Relaxed point defects in LiAlGeSe4 (I-4)

Each is one defect in a periodic cell, named by the atoms that it adds and removes. Nearby atoms may have rearranged, and its site needn't be the most stable one. Unless it was free, the lattice is the bulk crystal's, which may come from another functional.

One Se vacancy (Al9Ge9Li9Se35), relaxed in r2SCAN:
62
Lattice="0 0 -10.3095 8.7225 -8.7225 -5.1547 -17.445 0 10.3095" pbc="T T T"
Ge 2.93 -8.693 -10.282
Li -0.011 -5.8 -10.287
Li -0.006 -0.013 -10.269
Se -1.606 -7.335 -8.896
Se 4.288 -7.327 -8.901
Se 1.571 -4.256 -8.92
Se -1.529 -1.504 -8.875
Al -0.002 -8.707 -7.743
Al 0.046 -2.869 -7.661
Se -4.79 -7.186 -6.838
Se 1.363 -7.146 -6.54
Se -1.369 -4.453 -6.533
Se -4.429 -1.317 -6.514
Li -3.042 -8.659 -5.404
Ge -5.931 -5.805 -5.256
Li 2.945 -8.687 -5.171
Li 2.928 -3.023 -5.173
Ge -0.033 -5.831 -5.146
Li -8.761 -2.875 -5.095
Li -2.839 -2.848 -5.138
Se -4.493 -4.475 -3.896
Se -7.147 -7.199 -3.781
Se -1.453 -7.224 -3.836
Se 4.534 -7.196 -3.75
Se -7.146 -1.354 -3.758
Se -10.227 -4.486 -3.676
Se 1.329 -4.484 -3.748
Se -1.263 -1.363 -3.71
Al -2.98 -5.828 -2.605
Al 2.933 -5.829 -2.575
Al -2.845 0.001 -2.584
Al -8.632 -5.846 -2.462
Se -4.372 -7.36 -1.351
Se 1.545 -7.361 -1.361
Se -1.581 -4.295 -1.382
Se -13.158 -4.238 -1.394
Se -7.278 -4.182 -1.363
Se 1.379 -1.654 -1.413
Se -10.092 -1.562 -1.419
Se -4.251 -1.544 -1.386
Se -9.723 -7.388 -1.018
Ge -2.966 -8.7 0.022
Li -11.559 -5.844 -0.02
Li -5.658 -5.589 -0.011
Ge -14.548 -2.886 -0.023
Ge -8.707 -2.859 0.006
Ge -2.872 -2.864 0.018
Se -13.183 -1.479 1.316
Se -10.071 -4.228 1.374
Se -7.383 -1.453 1.384
Se -4.214 -4.203 1.457
Al -11.644 -2.858 2.556
Al -5.837 -2.837 2.594
Se -7.29 -4.394 3.72
Se -10.191 -7.166 3.777
Se -12.943 -4.487 3.769
Se -10.294 -1.311 3.804
Se -15.965 -1.403 3.858
Ge -11.553 -5.81 5.18
Ge -16.963 -0.015 5.578
Se -13.072 -1.367 6.531
Al -14.881 -0.111 7.5
